Relaxed structures: amorphous Zn55Ge30Sn15 oxide

A learned potential made each cell by melting and quenching, and DFT then relaxed it at 0 K.

A cell of the glass, with its volume free (Ge12O58Sn6Zn22), relaxed in r2SCAN+rVV10:
98
Lattice="10.6606 0 0 0 10.6606 0 0 0 10.6606" pbc="T T T"
O 8.837 1.934 0.084
Sn 10.061 3.655 0.248
Sn 5.33 5.548 0.337
Ge 2.219 6.824 0.293
Zn 8.456 6.338 0.448
O 2.444 0.755 0.747
Sn 3.778 2.103 1.145
O 4.167 4.047 1.168
O 2.715 8.288 1.215
Ge 9.915 0.884 1.295
Zn 7.137 1.416 1.263
O 6.953 5.788 1.466
O 0.14 2.434 1.622
O 9.706 5.105 1.628
O 1.767 5.666 1.604
Zn 1.685 9.928 1.759
O 8.589 10.399 1.84
O 0.028 8.482 1.892
O 4.381 6.33 2.034
O 5.309 1.364 2.269
Zn 0.178 6.628 2.444
O 5.493 8.529 2.526
Ge 3.812 8.001 2.62
O 0.246 0.231 2.774
O 8.071 2.173 2.81
O 2.876 2.712 2.898
Sn 3.187 4.903 2.931
Zn 6.684 6.977 2.999
Ge 9.507 9.326 3.006
Zn 5.657 10.283 3.036
O 8.396 7.889 3.124
O 3.23 9.802 3.206
Zn 1.113 2.007 3.307
Zn 9.592 4.489 3.548
O 3.067 7.186 3.993
Zn 4.517 2.302 4.121
O 10.498 6.285 4.298
Ge 7.564 1.662 4.379
O 10.602 3.024 4.408
O 4.557 4.359 4.395
O 6.771 0.031 4.598
O 2.102 4.631 4.63
O 9.737 9.381 4.75
O 6.205 6.534 4.887
O 6.244 2.614 5.011
O 8.317 4.554 4.97
Zn 9.025 7.498 4.968
Ge 3.253 10.04 4.952
O 3.388 1.104 5.225
O 4.763 9.252 5.438
Zn 1.417 6.357 5.479
Zn 4.526 7.263 5.536
Sn 6.43 4.641 5.552
O 8.68 1.431 5.673
O 1.98 9.36 5.921
Ge 10.098 2.419 5.967
Ge 3.388 4.485 5.989
O 0.434 1.084 6.508
Zn 9.307 5.366 6.536
O 3.274 6.169 6.471
Zn 9.838 10.122 6.541
Sn 6.349 10.022 6.556
Zn 2.297 1.556 6.808
O 8.851 7.359 6.846
O 4.959 4.041 6.856
O 2.457 3.417 7.082
O 0.509 5.893 7.208
O 9.855 3.547 7.256
O 7.344 5.259 7.423
O 8.083 10.222 7.548
O 5.842 8.342 7.618
O 5.266 0.581 7.743
Ge 1.964 9.41 7.725
Zn 0.938 4.216 8.04
O 0.266 9.148 8.002
O 7.268 2.507 8.153
O 3.077 8.149 8.152
O 2.431 0.337 8.342
Zn 5.192 2.761 8.26
Zn 10.36 7.261 8.288
Zn 7.503 7.392 8.257
Ge 7.492 4.121 8.753
Zn 8.069 0.942 8.983
Ge 4.633 7.93 8.997
Ge 5.14 0.249 9.502
O 0.905 3.169 9.688
O 6.015 4.127 9.746
O 8.84 4.728 9.716
O 6.003 6.974 9.662
Zn 1.407 1.204 9.79
O 4.364 1.82 9.846
O 8.865 7.615 9.751
O 3.648 6.413 10.002
O 4.508 9.388 10.032
O 0.797 7.196 10.086
O 6.691 0.413 10.306
Zn 10.206 8.766 10.518
O 0.009 10.644 10.588

A cell of the glass, with its volume free (Ge12O58Sn6Zn22), relaxed in r2SCAN+rVV10:
98
Lattice="10.7301 0 0 0 10.7301 0 0 0 10.7301" pbc="T T T"
O 3.917 3.798 0.137
Ge 4.932 5.304 0.112
Sn 4.644 9.76 0.071
Zn 4.978 2.139 0.206
Zn 7.913 3.503 0.15
O 2.678 9.627 0.528
O 3.959 6.794 0.562
Ge 0.239 2.386 0.745
O 1.038 4.053 0.701
O 8.499 10.678 1.266
Ge 9.118 9.041 1.362
O 8.216 7.461 1.516
O 4.851 0.702 1.589
Zn 10.208 4.923 1.614
O 1.029 1.059 1.69
O 7.101 2.893 1.934
O 0.052 8.934 1.891
O 5.339 5.343 1.983
O 5.12 8.938 1.986
O 10.002 2.888 2.243
Sn 1.677 9.927 2.188
Sn 4.072 7.151 2.54
Zn 8.441 1.451 2.606
Ge 6.602 4.361 2.733
O 8.069 5.27 2.928
Ge 5.418 10.456 2.909
O 10.418 6.292 3.014
O 2.524 8.329 3.072
Ge 8.737 6.905 3.224
O 8.729 8.738 3.431
Zn 0.535 1.769 3.523
O 6.95 0.142 3.646
O 3.027 5.785 3.603
O 2.094 0.268 3.865
O 9.717 0.652 4.012
Zn 1.044 7.386 4.023
O 5.289 7.433 4.127
O 5.868 4.031 4.288
Zn 1.799 4.68 4.479
Ge 9.676 9.729 4.613
O 4.673 10.52 4.564
O 0.966 3.038 4.848
Zn 4.429 5.171 4.846
O 0.466 9.009 4.927
O 8.619 6.69 5.124
Ge 2.964 10.323 5.216
O 9.105 3.86 5.312
O 7.806 1.752 5.572
O 0.691 5.974 5.624
Zn 7.028 3.616 5.69
Ge 4.761 7.877 5.749
Sn 6.758 10.689 5.699
Ge 9.738 5.458 5.771
O 3.167 4.024 5.889
O 3.179 8.708 5.898
O 8.503 9.669 5.966
Ge 9.355 2.291 6.232
O 2.826 0.795 6.508
O 4.72 6.31 6.483
O 6.026 8.888 6.486
Sn 1.836 2.658 6.647
O 0.068 1.427 6.724
Zn 8.472 7.819 6.897
O 5.926 0.877 7.239
O 6.226 4.004 7.364
Zn 4.259 4.468 7.469
O 9.448 5.623 7.488
O 10.276 8.132 7.702
Zn 0.573 6.471 7.848
Zn 4.177 1.053 7.944
O 8.786 2.737 7.867
O 0.798 3.807 8.023
Zn 6.866 2.316 8.185
O 3.255 2.875 8.217
Zn 6.492 5.63 8.358
O 7.427 7.27 8.477
Zn 6.116 8.705 8.528
O 8.775 10.598 8.636
Zn 10.266 1.338 8.772
Zn 9.74 4.193 8.858
Ge 9.988 9.341 8.927
O 4.555 5.633 9.056
O 4.222 8.731 9.073
O 0.649 10.365 9.068
O 1.828 5.954 9.173
Zn 3.261 7.169 9.33
Sn 2.134 3.94 9.677
O 4.061 0.735 9.81
Zn 2.147 0.299 9.985
O 1.35 2.045 9.995
O 6.72 2.11 10.068
Zn 7.736 0.418 10.237
O 6.504 9.642 10.182
Zn 8.252 6.704 10.337
O 9.527 2.212 10.421
O 6.673 5.168 10.43
O 9.42 8.458 10.355
O 9.266 5.021 10.551

A cell of the glass, with its volume free (Ge12O58Sn6Zn22), relaxed in r2SCAN+rVV10:
98
Lattice="10.8803 0 0 0 10.8803 0 0 0 10.8803" pbc="T T T"
O 6.838 2.357 0.149
O 5.674 5.099 0.258
O 5.903 8.236 0.396
O 2.122 5.576 0.572
Zn 3.77 4.47 0.746
O 8.926 4.356 0.839
O 2.468 1.256 0.912
O 8.85 9.195 0.854
Ge 5.906 6.608 1.077
Ge 10.407 8.512 1.18
O 3.102 9.06 1.271
Zn 9.521 0.214 1.491
Ge 8.848 5.941 1.601
Zn 1.807 10.531 1.828
Ge 6.759 1.907 1.852
O 10.348 6.889 1.9
Zn 5.911 10.15 1.884
O 7.623 0.387 2.024
O 4.469 6.56 2.122
Zn 1.307 5.9 2.215
O 0.128 9.794 2.188
O 5.175 1.226 2.256
Ge 3.476 1.769 2.25
O 7.233 6.423 2.274
O 10.52 1.773 2.492
Zn 9.268 3.254 2.467
O 3.662 3.5 2.539
Ge 3.735 8.088 2.602
O 7.332 3.135 2.909
O 2.787 0.53 3.296
O 9.124 5.169 3.359
O 2.309 7.484 3.437
O 4.971 9.09 3.351
Zn 7.175 4.933 3.725
O 1.067 5.121 3.908
Ge 0.122 1.775 4.2
Zn 4.321 3.912 4.381
O 9.729 2.94 4.723
O 10.839 0.195 4.935
O 1.631 2.35 4.866
O 5.814 5.016 4.949
O 4.717 2.06 5.135
Sn 10.305 4.972 5.057
Zn 2.961 0.934 5.151
Sn 2.248 6.465 5.209
Zn 4.727 9.239 5.323
O 3.133 4.791 5.665
O 0.343 6.597 5.895
O 8.491 4.834 6.089
O 3.456 7.746 6.175
O 9.452 9.088 6.151
O 6.382 9.87 6.153
O 3.546 10.496 6.274
Ge 9.792 10.768 6.309
O 8.476 1.022 6.359
Zn 1.988 3.447 6.454
Ge 5.09 2.194 6.826
Sn 8.784 2.931 6.796
O 10.854 3.828 6.801
Sn 6.555 5.243 6.836
O 6.428 7.195 6.812
Zn 7.8 8.449 6.925
O 6.633 3.152 6.993
Zn 10.641 7.895 7.17
O 3.521 2.669 7.509
Zn 2.713 9.367 7.488
O 10.74 0.12 7.834
Zn 4.57 7.176 7.81
Ge 6.054 10.235 7.816
O 5.567 1.035 8.136
O 5.067 5.346 8.12
O 1.291 8.263 8.246
O 9.08 7.525 8.26
O 4.774 9.15 8.386
O 2.13 5.21 8.497
O 9.115 2.478 8.738
Zn 0.499 4.149 8.685
O 7.876 4.928 8.749
O 7.496 9.757 8.682
Zn 3.757 4.202 8.78
Ge 10.393 1.357 9.126
O 0.961 2.351 9.178
Ge 8.999 6.164 9.303
Zn 0.729 9.782 9.508
O 2.592 10.459 9.47
O 10.652 5.666 9.629
O 3.533 7.417 9.735
Sn 1.664 6.691 9.769
Zn 2.582 1.557 9.878
Zn 5.329 1.564 10.108
O 3.957 2.961 10.268
Zn 7.612 8.844 10.336
Sn 4.048 9.258 10.321
Zn 7.297 4.112 10.443
O 10.401 0.276 10.487
O 0.638 8.234 10.736
O 8.31 6.762 10.84
O 5.313 10.671 10.873

A cell of the glass, with its volume free (Ge12O58Sn6Zn22), relaxed in r2SCAN+rVV10:
98
Lattice="10.5521 0 0 0 10.5521 0 0 0 10.5521" pbc="T T T"
O 2.967 4.358 0.18
Zn 1.506 1.86 0.299
Zn 7.757 8.503 0.38
Ge 10.437 10.138 0.641
O 4.718 2.253 0.808
Ge 5.073 0.513 0.858
O 6.411 5.086 0.865
O 1.535 0.105 1.114
O 0.467 5.691 1.128
O 6.752 0.162 1.175
Zn 2.811 8.774 1.243
Zn 5.384 6.645 1.312
O 9.27 9.135 1.45
Zn 5.741 3.627 1.82
Zn 1.901 4.361 1.805
O 9.548 1.1 1.967
O 6.769 7.911 2.033
O 4.083 10.218 2.066
O 1.598 2.538 2.279
O 4.026 7.464 2.369
O 1.292 8.351 2.384
Ge 0.631 6.759 2.472
Zn 2.614 0.841 2.836
Sn 7.742 0.668 2.869
O 6.907 2.553 2.858
Zn 7.919 6.787 3.025
O 4.367 4.323 3.147
Zn 5.32 8.821 3.144
O 9.51 3.932 3.337
Sn 10.511 2.128 3.422
O 1.714 5.635 3.412
Zn 10.372 9.229 3.424
O 9.767 6.865 3.493
Zn 3.619 6.118 3.677
O 8.535 9.584 3.894
O 1.011 0.377 4.014
O 3.899 1.641 4.121
O 7.149 5.459 4.2
O 6.247 10.503 4.174
Sn 7.764 3.577 4.389
O 8.737 1.649 4.473
Ge 4.389 3.253 4.533
Zn 0.113 4.993 4.504
O 0.739 3.111 5.041
O 5.936 8.2 5.017
O 0.526 8.557 5.231
Ge 7.356 9.252 5.178
O 3.357 9.436 5.326
Zn 4.776 0.463 5.413
O 5.904 3.155 5.445
O 4.333 6.458 5.449
O 3.252 3.972 5.732
Zn 6.572 6.416 5.789
O 8.246 7.747 5.856
Sn 1.461 10.271 5.922
O 10.265 5.837 6.163
Ge 9.965 7.556 6.173
Ge 3.888 8.004 6.243
Ge 1.887 2.981 6.342
Zn 8.854 1.492 6.449
O 8.337 3.459 6.369
O 2.569 1.387 6.52
O 7.664 10.288 6.592
O 10.433 0.551 6.838
Zn 4.101 5.368 7.116
O 2.719 7.05 7.232
O 5.191 0.779 7.333
Zn 6.551 3.271 7.386
Zn 9.594 4.531 7.405
O 6.18 5.458 7.47
O 4.962 8.579 7.524
O 0.879 3.658 7.62
O 10.305 8.104 7.791
O 2.061 9.692 7.812
Ge 6.714 0.174 8.047
Zn 3.392 0.525 8.263
O 7.667 1.652 8.329
O 3.274 4.19 8.359
Zn 10.255 10.007 8.402
Sn 1.631 7.873 8.734
O 8.645 4.345 9.135
O 0.954 5.954 9.089
O 5.726 3.564 9.212
Ge 1.66 4.335 9.207
O 6.777 9.353 9.181
Ge 4.95 8.568 9.294
O 2.933 1.926 9.483
Sn 6.852 5.466 9.464
Zn 9.212 2.485 9.567
Ge 4.094 3.236 9.817
O 9.896 0.689 9.869
O 5.527 7.034 9.914
O 4.579 10.31 9.882
O 8.235 6.862 9.963
O 3.238 8.159 9.957
O 0.457 8.839 10.046
O 0.493 3.349 10.152
Zn 9.825 5.912 10.194
